Relaxed structures: I4/mcm Nb5Si3(100) on P-6m2 MoP(10-10)

2 cells of Nb5Si3(100) on 10 of MoP(10-10), with [010] along [1-21-9]; the film is strained by +1.2% and +0.1% in the plane and −0.2% along its normal. The learned potential PET-MAD placed the film on the substrate, for up to three pairs of terminations. DFT then relaxed up to 6 Å on each side of the interface, with the rest of the substrate held and the rest of the film rigid, and the same atoms of each slab alone.

The interface (50 Mo, 60 Nb, 50 P and 36 Si atoms), relaxed in r2SCAN+rVV10:
196
Lattice="-9.5399 3.2292 0 -3.18 -9.6876 0 0 0 40.96" pbc="T T F"
Mo -9.541 -6.46 6.747
Mo -6.361 -6.46 6.747
Mo -3.181 -6.46 6.747
Mo -9.541 -3.231 6.747
Mo -6.361 -3.231 6.747
Mo -3.181 -3.231 6.747
Mo -9.541 -0.002 6.747
Mo -6.361 -0.002 6.747
Mo -3.181 -0.002 6.747
Mo -0.001 -0.002 6.747
P -4.771 -8.077 7.45
P -11.131 -4.847 7.45
P -7.951 -4.847 7.45
P -4.771 -4.847 7.45
P -1.591 -4.847 7.45
P -7.951 -1.618 7.45
P -4.771 -1.618 7.45
P -1.591 -1.618 7.45
P -7.951 1.611 7.45
P -4.771 1.611 7.45
Mo -6.361 -8.074 9.355
Mo -3.181 -8.074 9.355
Mo -9.541 -4.845 9.355
Mo -6.361 -4.845 9.355
Mo -3.181 -4.845 9.355
Mo -9.541 -1.616 9.355
Mo -6.361 -1.616 9.355
Mo -3.181 -1.616 9.355
Mo -9.541 1.614 9.355
Mo -6.361 1.614 9.355
P -11.133 -6.458 10.28
P -7.953 -6.458 10.28
P -4.773 -6.458 10.28
P -11.133 -3.229 10.28
P -7.953 -3.229 10.28
P -4.773 -3.229 10.28
P -1.593 -3.229 10.28
P -7.953 0 10.28
P -4.773 0.001 10.28
P -1.593 0.001 10.28
Mo -9.54 -6.458 12.146
Mo -6.36 -6.458 12.146
Mo -3.18 -6.458 12.146
Mo -9.54 -3.229 12.146
Mo -6.36 -3.229 12.146
Mo -3.18 -3.229 12.146
Mo -9.54 0 12.146
Mo -6.36 0 12.146
Mo -3.18 0 12.146
Mo 0 0 12.146
P -4.77 -8.073 13.079
P -11.13 -4.844 13.079
P -7.95 -4.844 13.079
P -4.77 -4.844 13.079
P -1.59 -4.844 13.079
P -7.95 -1.615 13.079
P -4.77 -1.615 13.079
P -1.59 -1.615 13.079
P -7.95 1.615 13.079
P -4.77 1.615 13.079
Mo -6.358 -8.057 14.948
Mo -3.18 -8.073 14.95
Mo -9.542 -4.86 14.948
Mo -6.363 -4.854 14.948
Mo -3.184 -4.851 14.94
Mo -9.542 -1.62 14.939
Mo -6.36 -1.615 14.935
Mo -3.178 -1.609 14.939
Mo -9.536 1.622 14.94
Mo -6.357 1.625 14.948
P -7.953 -3.24 15.838
P -1.59 -3.229 15.847
P -4.767 0.011 15.839
P -11.127 -6.463 15.89
P -7.95 -6.458 15.891
P -4.773 -6.454 15.89
P -11.147 -3.239 15.862
P -4.77 -3.23 15.856
P -7.95 0.001 15.856
P -1.573 0.009 15.862
Mo -12.657 -6.454 17.715
Mo -9.546 -6.489 17.741
Mo -3.243 -6.463 17.715
Mo -6.354 -6.428 17.742
Mo -9.548 -3.202 17.659
Mo -6.381 -3.235 17.697
Mo -3.183 -3.175 17.694
Mo -9.537 -0.054 17.694
Mo -6.339 0.006 17.697
Mo -3.172 -0.027 17.658
P -1.631 -4.86 18.641
P -1.55 -1.598 18.641
P -7.889 -1.632 18.676
P -4.831 -1.597 18.676
P -4.826 -8.112 18.752
P -11.074 -4.805 18.752
P -8.014 -4.816 18.772
P -4.78 -4.661 18.8
P -7.941 1.432 18.8
P -4.706 1.587 18.772
Nb -11.005 -6.575 20.468
Nb -4.895 -6.341 20.468
Nb -9.503 -1.851 20.455
Nb -3.218 -1.376 20.455
Nb -6.36 -1.614 20.818
Nb -7.95 -6.458 20.86
Si -2.43 -5.683 21.02
Nb -7.075 -4.034 20.982
Si -0.751 -0.774 21.02
Nb -5.646 0.807 20.982
Si -3.18 -8.072 21.167
Si -1.59 -3.228 21.151
Nb -4.094 -3.775 21.797
Nb -8.627 0.547 21.796
Nb -5.686 -8.656 21.864
Nb -10.214 -4.259 21.864
Si -9.843 -7.137 22.708
Si -6.057 -5.777 22.709
Si -8.258 -2.306 22.679
Si -4.462 -0.921 22.679
Nb -3.544 -6.606 23.309
Nb -12.356 -6.31 23.309
Nb -1.927 -1.748 23.279
Nb -10.794 -1.48 23.279
Nb -5.998 -3.071 23.848
Nb -6.722 -0.156 23.848
Nb -7.602 -7.929 23.862
Nb -8.298 -4.985 23.862
Si -5.144 -8.749 24.427
Si -10.756 -4.167 24.426
Si -3.555 -3.909 24.398
Si -9.166 0.681 24.397
Nb -10.441 -6.966 25.298
Nb -5.459 -5.949 25.299
Nb -8.853 -2.123 25.292
Nb -3.867 -1.104 25.293
Nb -3.18 -8.073 26.062
Si -7.949 -6.456 26.059
Nb -2.384 -5.651 26.053
Si -7.155 -4.035 26.055
Nb -1.59 -3.229 26.062
Si -6.359 -1.613 26.059
Nb -0.794 -0.807 26.053
Si -5.565 0.809 26.055
Nb -6.258 -8.37 26.82
Nb -9.645 -4.544 26.819
Nb -4.668 -3.526 26.82
Nb -8.055 0.299 26.819
Si -11.551 -6.586 27.7
Si -4.348 -6.334 27.702
Si -9.961 -1.742 27.7
Si -2.757 -1.49 27.702
Nb -6.82 -5.491 28.25
Nb -5.23 -0.647 28.25
Nb -9.078 -7.426 28.252
Nb -7.488 -2.583 28.252
Nb -4.309 -9.044 28.869
Nb -2.719 -4.2 28.869
Nb -11.592 -3.877 28.869
Nb -10.002 0.967 28.869
Si -6.782 -8.193 29.395
Si -9.117 -4.724 29.394
Si -5.192 -3.349 29.395
Si -7.527 0.12 29.394
Nb -11.008 -6.763 30.282
Nb -4.891 -6.155 30.28
Nb -9.418 -1.919 30.282
Nb -3.301 -1.311 30.28
Nb -7.949 -6.458 31.027
Nb -7.155 -4.036 31.035
Nb -6.359 -1.614 31.027
Nb -5.565 0.808 31.035
Si -3.18 -8.074 31.083
Si -2.383 -5.652 31.087
Si -1.59 -3.23 31.083
Si -0.793 -0.808 31.087
Nb -5.706 -8.572 31.759
Nb -10.193 -4.347 31.758
Nb -4.116 -3.728 31.759
Nb -8.603 0.497 31.758
Si -9.854 -7.164 32.738
Si -6.039 -5.75 32.731
Si -8.265 -2.32 32.738
Si -4.449 -0.906 32.731
Nb -3.58 -6.598 33.262
Nb -12.32 -6.32 33.262
Nb -1.99 -1.754 33.262
Nb -10.73 -1.477 33.262
Nb -7.463 -7.945 33.683
Nb -8.425 -4.955 33.681
Nb -5.873 -3.101 33.683
Nb -6.835 -0.111 33.681
Si -5.041 -8.796 34.291
Si -10.855 -4.118 34.291
Si -3.451 -3.952 34.291
Si -9.265 0.725 34.291

The strained slab of I4/mcm Nb5Si3(100) alone (60 Nb and 36 Si atoms), relaxed in r2SCAN+rVV10:
96
Lattice="-9.5399 3.2292 0 -3.18 -9.6876 0 0 0 26.88" pbc="T T F"
Nb -10.942 -6.777 6.525
Nb -4.961 -6.137 6.525
Nb -9.352 -1.933 6.525
Nb -3.371 -1.293 6.525
Si -3.181 -8.071 6.965
Si -2.386 -5.649 6.971
Si -1.591 -3.227 6.965
Si -0.796 -0.805 6.971
Nb -7.951 -6.455 7.213
Nb -7.155 -4.033 7.213
Nb -6.361 -1.611 7.213
Nb -5.565 0.811 7.213
Nb -5.661 -8.585 7.835
Nb -10.241 -4.327 7.834
Nb -4.071 -3.741 7.835
Nb -8.651 0.517 7.834
Si -9.923 -7.141 8.811
Si -5.979 -5.77 8.811
Si -8.333 -2.297 8.811
Si -4.389 -0.926 8.811
Nb -3.506 -6.622 9.24
Nb -12.397 -6.292 9.24
Nb -1.916 -1.778 9.24
Nb -10.807 -1.448 9.24
Nb -7.632 -7.907 9.928
Nb -8.27 -5.005 9.928
Nb -6.042 -3.063 9.928
Nb -6.681 -0.161 9.928
Si -5.149 -8.755 10.424
Si -10.754 -4.158 10.423
Si -3.559 -3.912 10.424
Si -9.164 0.686 10.423
Nb -10.448 -6.962 11.355
Nb -5.454 -5.95 11.356
Nb -8.858 -2.118 11.355
Nb -3.864 -1.106 11.356
Nb -3.182 -8.072 12.105
Si -7.951 -6.455 12.102
Nb -2.386 -5.65 12.096
Si -7.157 -4.033 12.098
Nb -1.591 -3.228 12.105
Si -6.361 -1.611 12.102
Nb -0.796 -0.806 12.096
Si -5.567 0.811 12.098
Nb -6.259 -8.368 12.863
Nb -9.646 -4.543 12.862
Nb -4.669 -3.525 12.863
Nb -8.056 0.301 12.862
Si -11.553 -6.584 13.743
Si -4.349 -6.332 13.745
Si -9.963 -1.74 13.743
Si -2.759 -1.488 13.745
Nb -9.08 -7.425 14.294
Nb -6.821 -5.489 14.293
Nb -7.49 -2.581 14.294
Nb -5.231 -0.645 14.293
Nb -4.31 -9.043 14.912
Nb -2.72 -4.199 14.912
Nb -11.593 -3.875 14.912
Nb -10.003 0.969 14.912
Si -6.783 -8.192 15.437
Si -9.118 -4.723 15.437
Si -5.193 -3.348 15.437
Si -7.528 0.121 15.437
Nb -11.009 -6.761 16.324
Nb -4.892 -6.153 16.323
Nb -9.419 -1.918 16.324
Nb -3.302 -1.31 16.323
Si -3.181 -8.073 17.125
Nb -7.951 -6.456 17.07
Si -2.385 -5.65 17.13
Nb -7.157 -4.034 17.078
Si -1.591 -3.229 17.125
Nb -6.361 -1.612 17.07
Si -0.795 -0.806 17.13
Nb -5.567 0.809 17.078
Nb -5.707 -8.57 17.802
Nb -10.194 -4.346 17.801
Nb -4.117 -3.726 17.802
Nb -8.604 0.498 17.801
Si -9.856 -7.163 18.781
Si -6.041 -5.748 18.774
Si -8.266 -2.319 18.781
Si -4.451 -0.905 18.774
Nb -3.581 -6.596 19.305
Nb -12.321 -6.319 19.305
Nb -1.991 -1.752 19.305
Nb -10.731 -1.475 19.305
Nb -7.465 -7.944 19.726
Nb -8.427 -4.953 19.724
Nb -5.875 -3.1 19.726
Nb -6.837 -0.109 19.724
Si -5.042 -8.795 20.334
Si -10.857 -4.117 20.333
Si -3.452 -3.951 20.334
Si -9.267 0.727 20.333

The interface (50 Mo, 60 Nb, 50 P and 36 Si atoms), relaxed in r2SCAN+rVV10:
196
Lattice="-9.5399 3.2292 0 -3.18 -9.6876 0 0 0 40.96" pbc="T T F"
Mo -9.541 -6.46 6.692
Mo -6.361 -6.46 6.692
Mo -3.181 -6.46 6.692
Mo -9.541 -3.231 6.692
Mo -6.361 -3.231 6.692
Mo -3.181 -3.231 6.692
Mo -9.541 -0.002 6.692
Mo -6.361 -0.002 6.692
Mo -3.181 -0.002 6.692
Mo -0.001 -0.002 6.692
P -4.771 -8.077 7.396
P -11.131 -4.847 7.396
P -7.951 -4.847 7.396
P -4.771 -4.847 7.396
P -1.591 -4.847 7.396
P -7.951 -1.618 7.396
P -4.771 -1.618 7.396
P -1.591 -1.618 7.396
P -7.951 1.611 7.396
P -4.771 1.611 7.396
Mo -6.361 -8.074 9.3
Mo -3.181 -8.074 9.3
Mo -9.541 -4.845 9.3
Mo -6.361 -4.845 9.3
Mo -3.181 -4.845 9.3
Mo -9.541 -1.616 9.3
Mo -6.361 -1.616 9.3
Mo -3.181 -1.616 9.3
Mo -9.541 1.614 9.3
Mo -6.361 1.614 9.3
P -11.133 -6.458 10.225
P -7.953 -6.458 10.225
P -4.773 -6.458 10.225
P -11.133 -3.229 10.225
P -7.953 -3.229 10.225
P -4.773 -3.229 10.225
P -1.593 -3.229 10.225
P -7.953 0 10.225
P -4.773 0.001 10.225
P -1.593 0.001 10.225
Mo -9.54 -6.458 12.092
Mo -6.36 -6.458 12.092
Mo -3.18 -6.458 12.092
Mo -9.54 -3.229 12.092
Mo -6.36 -3.229 12.092
Mo -3.18 -3.229 12.092
Mo -9.54 0 12.092
Mo -6.36 0 12.092
Mo -3.18 0 12.092
Mo 0 0 12.092
P -4.77 -8.073 13.024
P -11.13 -4.844 13.024
P -7.95 -4.844 13.024
P -4.77 -4.844 13.024
P -1.59 -4.844 13.024
P -7.95 -1.615 13.024
P -4.77 -1.615 13.024
P -1.59 -1.615 13.024
P -7.95 1.615 13.024
P -4.77 1.615 13.024
Mo -6.36 -8.078 14.885
Mo -3.185 -8.073 14.883
Mo -9.535 -4.85 14.893
Mo -6.355 -4.845 14.892
Mo -3.186 -4.843 14.892
Mo -9.546 -1.609 14.893
Mo -6.355 -1.615 14.883
Mo -3.181 -1.609 14.885
Mo -9.546 1.616 14.886
Mo -6.355 1.613 14.886
P -7.928 -6.474 15.823
P -4.79 -6.463 15.816
P -11.131 -6.45 15.791
P -11.15 -3.236 15.81
P -7.931 -3.223 15.811
P -4.75 -3.225 15.816
P -1.613 -3.214 15.822
P -7.949 -0.009 15.792
P -4.741 0.004 15.819
P -1.62 -0.004 15.818
Mo -12.708 -6.45 17.597
Mo -9.54 -6.401 17.627
Mo -9.541 -3.229 17.641
Mo -9.541 -0.058 17.627
Mo -6.373 -0.009 17.598
Mo -6.336 -6.503 17.692
Mo -3.254 -6.472 17.653
Mo -6.287 -3.216 17.653
Mo -3.205 -3.184 17.692
Mo -3.181 0 17.685
P -7.95 1.614 18.437
P -7.821 -4.851 18.506
P -1.721 -4.837 18.503
P -4.774 -8.124 18.725
P -11.216 -4.733 18.715
P -7.866 -1.727 18.717
P -4.768 -1.564 18.726
P -1.507 -1.638 18.841
P -4.853 1.639 18.84
P -4.77 -4.843 18.881
Nb -11.467 -6.588 20.357
Nb -9.254 -4.699 20.365
Nb -9.833 -1.76 20.365
Nb -7.622 0.129 20.358
Si -6.782 -5.752 20.595
Si -2.766 -3.936 20.594
Si -4.368 -8.968 20.816
Si -5.182 -0.718 20.815
Nb -8.595 -7.678 21.466
Nb -2.48 -6.96 21.529
Nb -7.069 -2.727 21.529
Nb -0.953 -2.009 21.467
Nb -4.775 -4.844 22.234
Nb -5.587 -7.258 22.398
Si -9.544 -3.23 22.433
Nb -3.962 -2.429 22.397
Nb -3.185 0 22.424
Si -7.954 1.615 22.434
Si -10.316 -5.686 22.452
Si -8.773 -0.772 22.452
Nb -7.823 -5.144 23.089
Nb -1.726 -4.544 23.089
Nb -3.265 -9.35 23.188
Nb -6.284 -0.338 23.188
Si -7.575 -7.949 23.992
Si -3.591 -6.538 23.963
Si -5.958 -3.15 23.963
Si -1.974 -1.739 23.992
Nb -10.002 -7.11 24.6
Nb -10.685 -4.176 24.57
Nb -8.405 -2.283 24.57
Nb -9.087 0.651 24.601
Nb -5.898 -5.811 25.148
Nb -3.651 -3.876 25.148
Nb -5.253 -8.704 25.158
Nb -4.296 -0.982 25.158
Si -12.302 -6.333 25.714
Si -8.376 -4.97 25.714
Si -10.712 -1.489 25.714
Si -6.786 -0.126 25.714
Nb -8.057 -7.775 26.596
Nb -3.083 -6.757 26.595
Nb -6.467 -2.931 26.596
Nb -1.493 -1.913 26.595
Si -5.569 -7.264 27.361
Nb -10.34 -5.652 27.364
Si -4.775 -4.842 27.357
Nb -9.544 -3.229 27.355
Si -3.979 -2.42 27.361
Nb -8.75 -0.808 27.364
Si -3.185 0.002 27.357
Nb -7.954 1.614 27.355
Nb -3.877 -9.178 28.122
Nb -7.264 -5.352 28.121
Nb -2.287 -4.334 28.122
Nb -5.674 -0.508 28.121
Si -9.171 -7.393 29.002
Si -11.507 -3.912 29.003
Si -7.581 -2.549 29.002
Si -9.917 0.932 29.003
Nb -6.695 -8.232 29.567
Nb -4.441 -6.295 29.565
Nb -5.105 -3.388 29.567
Nb -2.851 -1.451 29.565
Nb -11.481 -6.615 30.146
Nb -9.195 -4.687 30.147
Nb -9.891 -1.771 30.146
Nb -7.605 0.157 30.147
Si -4.401 -9.007 30.75
Si -2.811 -4.163 30.75
Si -6.736 -5.525 30.75
Si -5.146 -0.681 30.75
Nb -8.675 -7.548 31.522
Nb -2.464 -6.979 31.522
Nb -7.085 -2.704 31.522
Nb -0.875 -2.135 31.522
Si -10.339 -5.649 32.291
Si -9.544 -3.227 32.296
Si -8.749 -0.805 32.291
Si -7.954 1.617 32.296
Nb -5.567 -7.266 32.402
Nb -4.774 -4.842 32.421
Nb -3.977 -2.423 32.402
Nb -3.184 0.002 32.421
Nb -3.249 -9.399 33.172
Nb -7.888 -5.127 33.171
Nb -1.659 -4.555 33.172
Nb -6.298 -0.283 33.171
Si -7.677 -7.896 33.936
Si -3.465 -6.633 33.939
Si -6.087 -3.052 33.936
Si -1.875 -1.79 33.939
Nb -10.061 -7.086 34.381
Nb -10.618 -4.218 34.383
Nb -8.471 -2.242 34.381
Nb -9.028 0.626 34.383

The strained slab of I4/mcm Nb5Si3(100) alone (60 Nb and 36 Si atoms), relaxed in r2SCAN+rVV10:
96
Lattice="-9.5399 3.2292 0 -3.18 -9.6876 0 0 0 28" pbc="T T F"
Nb -11.457 -6.627 6.963
Nb -9.235 -4.682 6.963
Nb -9.867 -1.783 6.963
Nb -7.645 0.162 6.962
Si -4.283 -9.053 7.421
Si -6.868 -5.485 7.421
Si -2.693 -4.209 7.421
Si -5.278 -0.641 7.421
Nb -8.673 -7.563 8.168
Nb -2.479 -6.974 8.168
Nb -7.083 -2.719 8.168
Nb -0.889 -2.13 8.168
Nb -5.576 -7.269 8.929
Nb -4.781 -4.847 8.943
Nb -3.986 -2.425 8.929
Nb -3.191 -0.003 8.943
Si -10.346 -5.654 9.038
Si -9.551 -3.233 9.04
Si -8.756 -0.81 9.038
Si -7.961 1.611 9.039
Nb -3.254 -9.41 9.826
Nb -7.898 -5.128 9.826
Nb -1.664 -4.566 9.826
Nb -6.308 -0.285 9.826
Si -7.542 -7.949 10.596
Si -3.61 -6.588 10.596
Si -5.952 -3.106 10.596
Si -2.02 -1.745 10.596
Nb -10.003 -7.114 11.203
Nb -10.689 -4.196 11.203
Nb -8.413 -2.27 11.203
Nb -9.099 0.648 11.203
Nb -5.256 -8.718 11.779
Nb -5.896 -5.819 11.779
Nb -3.666 -3.874 11.779
Nb -4.306 -0.976 11.779
Si -12.309 -6.336 12.355
Si -8.383 -4.973 12.355
Si -10.719 -1.492 12.355
Si -6.793 -0.13 12.355
Nb -8.064 -7.778 13.237
Nb -3.09 -6.76 13.237
Nb -6.474 -2.934 13.237
Nb -1.5 -1.916 13.237
Si -5.575 -7.267 14.002
Nb -10.346 -5.655 14.005
Si -4.781 -4.845 13.998
Nb -9.55 -3.233 13.996
Si -3.985 -2.423 14.002
Nb -8.756 -0.811 14.005
Si -3.191 -0.001 13.998
Nb -7.96 1.611 13.996
Nb -3.884 -9.181 14.763
Nb -7.271 -5.355 14.762
Nb -2.294 -4.337 14.763
Nb -5.681 -0.511 14.762
Si -9.177 -7.396 15.643
Si -11.513 -3.915 15.645
Si -7.587 -2.553 15.643
Si -9.924 0.928 15.645
Nb -6.702 -8.235 16.208
Nb -4.447 -6.298 16.206
Nb -5.112 -3.391 16.208
Nb -2.857 -1.454 16.206
Nb -11.487 -6.618 16.787
Nb -9.201 -4.69 16.788
Nb -9.897 -1.774 16.787
Nb -7.611 0.154 16.788
Si -4.407 -9.01 17.391
Si -6.742 -5.528 17.392
Si -2.817 -4.166 17.391
Si -5.152 -0.684 17.392
Nb -8.682 -7.551 18.163
Nb -2.471 -6.982 18.163
Nb -7.092 -2.707 18.163
Nb -0.881 -2.138 18.163
Si -10.345 -5.652 18.933
Si -9.55 -3.23 18.937
Si -8.755 -0.808 18.933
Si -7.961 1.614 18.937
Nb -5.573 -7.27 19.043
Nb -3.983 -2.426 19.043
Nb -4.78 -4.845 19.062
Nb -3.19 -0.002 19.062
Nb -3.255 -9.402 19.813
Nb -7.894 -5.13 19.812
Nb -1.665 -4.558 19.813
Nb -6.304 -0.286 19.812
Si -7.683 -7.899 20.577
Si -3.471 -6.637 20.581
Si -6.093 -3.055 20.577
Si -1.881 -1.793 20.581
Nb -10.067 -7.089 21.022
Nb -10.624 -4.221 21.024
Nb -8.477 -2.245 21.022
Nb -9.034 0.622 21.024

The interface (50 Mo, 60 Nb, 50 P and 36 Si atoms), relaxed in r2SCAN+rVV10:
196
Lattice="-9.5399 3.2292 0 -3.18 -9.6876 0 0 0 40.32" pbc="T T F"
Mo -9.541 -6.46 6.631
Mo -6.361 -6.46 6.631
Mo -3.181 -6.46 6.631
Mo -9.541 -3.231 6.631
Mo -6.361 -3.231 6.631
Mo -3.181 -3.231 6.631
Mo -9.541 -0.002 6.631
Mo -6.361 -0.002 6.631
Mo -3.181 -0.002 6.631
Mo -0.001 -0.002 6.631
P -4.771 -8.077 7.334
P -11.131 -4.847 7.334
P -7.951 -4.847 7.334
P -4.771 -4.847 7.334
P -1.591 -4.847 7.334
P -7.951 -1.618 7.334
P -4.771 -1.618 7.334
P -1.591 -1.618 7.334
P -7.951 1.611 7.334
P -4.771 1.611 7.334
Mo -6.361 -8.074 9.239
Mo -3.181 -8.074 9.239
Mo -9.541 -4.845 9.239
Mo -6.361 -4.845 9.239
Mo -3.181 -4.845 9.239
Mo -9.541 -1.616 9.239
Mo -6.361 -1.616 9.239
Mo -3.181 -1.616 9.239
Mo -9.541 1.614 9.239
Mo -6.361 1.614 9.239
P -11.133 -6.458 10.164
P -7.953 -6.458 10.164
P -4.773 -6.458 10.164
P -11.133 -3.229 10.164
P -7.953 -3.229 10.164
P -4.773 -3.229 10.164
P -1.593 -3.229 10.164
P -7.953 0 10.164
P -4.773 0.001 10.164
P -1.593 0.001 10.164
Mo -9.54 -6.458 12.03
Mo -6.36 -6.458 12.03
Mo -3.18 -6.458 12.03
Mo -9.54 -3.229 12.03
Mo -6.36 -3.229 12.03
Mo -3.18 -3.229 12.03
Mo -9.54 0 12.03
Mo -6.36 0 12.03
Mo -3.18 0 12.03
Mo 0 0 12.03
P -4.77 -8.073 12.963
P -11.13 -4.844 12.963
P -7.95 -4.844 12.963
P -4.77 -4.844 12.963
P -1.59 -4.844 12.963
P -7.95 -1.615 12.963
P -4.77 -1.615 12.963
P -1.59 -1.615 12.963
P -7.95 1.615 12.963
P -4.77 1.615 12.963
Mo -6.36 -8.064 14.822
Mo -3.18 -8.062 14.841
Mo -9.54 -4.855 14.841
Mo -6.36 -4.853 14.821
Mo -3.182 -4.853 14.835
Mo -9.541 -1.613 14.818
Mo -6.361 -1.619 14.825
Mo -3.179 -1.61 14.825
Mo -9.538 1.613 14.818
Mo -6.357 1.623 14.835
P -7.957 -3.238 15.725
P -4.766 -3.23 15.731
P -4.774 0.001 15.731
P -1.583 0.009 15.725
P -11.134 -6.463 15.752
P -7.929 -6.464 15.784
P -4.791 -6.453 15.784
P -11.125 -3.225 15.752
P -1.591 -3.24 15.751
P -7.949 0.011 15.751
Mo -6.36 -6.458 17.634
Mo -9.571 -3.208 17.59
Mo -6.374 -3.227 17.562
Mo -3.232 -3.241 17.608
Mo -9.54 0 17.623
Mo -6.307 0.012 17.608
Mo -3.165 -0.002 17.562
Mo -9.508 3.208 17.59
Mo -9.527 -6.486 17.664
Mo -3.192 -6.431 17.664
P -7.928 -1.598 18.391
P -1.612 -1.63 18.391
P -11.13 -4.843 18.545
P -4.76 -8.131 18.573
P -7.959 -4.785 18.572
P -1.581 -4.801 18.661
P -4.78 -4.739 18.663
P -4.77 -1.615 18.657
P -4.76 1.51 18.663
P -7.959 1.573 18.661
Si -8.446 -6.468 20.079
Si -4.271 -6.448 20.08
Si -6.772 -2.486 20.1
Si -2.766 -0.742 20.1
Nb -10.976 -6.375 20.482
Nb -11.281 -3.312 20.482
Nb -9.211 -1.424 20.477
Nb -9.867 1.426 20.477
Nb -6.24 -7.957 20.753
Nb -6.476 -4.958 20.752
Nb -4.31 -2.953 20.918
Nb -5.228 -0.274 20.917
Si -3.639 -8.71 21.604
Si -9.078 -4.204 21.604
Si -1.968 -3.901 21.645
Si -7.569 0.674 21.646
Nb -8.896 -6.973 22.48
Nb -3.821 -5.941 22.48
Nb -7.268 -2.124 22.538
Nb -2.269 -1.104 22.538
Si -6.359 -6.457 23.151
Nb -11.129 -4.843 23.239
Si -5.538 -4.046 23.156
Si -4.769 -1.613 23.207
Si -4 0.82 23.156
Nb -10.31 -2.43 23.26
Nb -9.539 0.001 23.279
Nb -8.767 2.432 23.26
Nb -4.707 -8.349 24.018
Nb -8.01 -4.566 24.018
Nb -3.098 -3.526 24.03
Nb -6.439 0.299 24.03
Si -9.961 -6.583 24.883
Si -2.756 -6.332 24.883
Si -8.362 -1.734 24.904
Si -1.175 -1.494 24.905
Nb -7.487 -7.425 25.418
Nb -5.229 -5.489 25.416
Nb -5.897 -2.581 25.418
Nb -3.639 -0.645 25.416
Nb -12.257 -5.813 26.035
Nb -10.001 -3.875 26.035
Nb -10.667 -0.969 26.035
Nb -8.411 0.969 26.035
Si -5.191 -8.197 26.584
Si -7.526 -4.716 26.584
Si -3.6 -3.354 26.584
Si -5.936 0.127 26.584
Nb -9.437 -6.755 27.465
Nb -3.281 -6.158 27.465
Nb -7.847 -1.911 27.465
Nb -1.692 -1.314 27.465
Nb -6.358 -6.457 28.224
Si -11.129 -4.84 28.227
Nb -5.564 -4.035 28.233
Si -10.333 -2.418 28.23
Nb -4.768 -1.613 28.224
Si -9.539 0.004 28.227
Nb -3.974 0.809 28.233
Si -8.743 2.426 28.23
Nb -4.078 -8.579 28.991
Nb -8.642 -4.332 28.992
Nb -2.488 -3.735 28.991
Nb -7.051 0.512 28.992
Si -8.314 -7.146 29.885
Si -4.404 -5.772 29.884
Si -6.724 -2.303 29.885
Si -2.814 -0.928 29.884
Nb -10.794 -6.293 30.398
Nb -11.459 -3.387 30.4
Nb -9.204 -1.45 30.398
Nb -9.869 1.457 30.4
Nb -6.034 -7.906 31.084
Nb -6.682 -5.007 31.085
Nb -4.444 -3.062 31.084
Nb -5.092 -0.163 31.085
Si -3.548 -8.76 31.527
Si -9.163 -4.148 31.527
Si -1.958 -3.916 31.527
Si -7.573 0.696 31.527
Nb -8.834 -6.97 32.47
Nb -3.874 -5.94 32.468
Nb -7.244 -2.126 32.47
Nb -2.284 -1.096 32.468
Nb -11.123 -4.838 33.147
Nb -10.333 -2.419 33.148
Nb -9.533 0.006 33.147
Nb -8.743 2.424 33.148
Si -6.353 -6.454 33.376
Si -5.562 -4.034 33.368
Si -4.763 -1.61 33.376
Si -3.972 0.809 33.368
Nb -4.553 -8.398 33.791
Nb -8.163 -4.512 33.791
Nb -2.963 -3.555 33.791
Nb -6.573 0.332 33.791
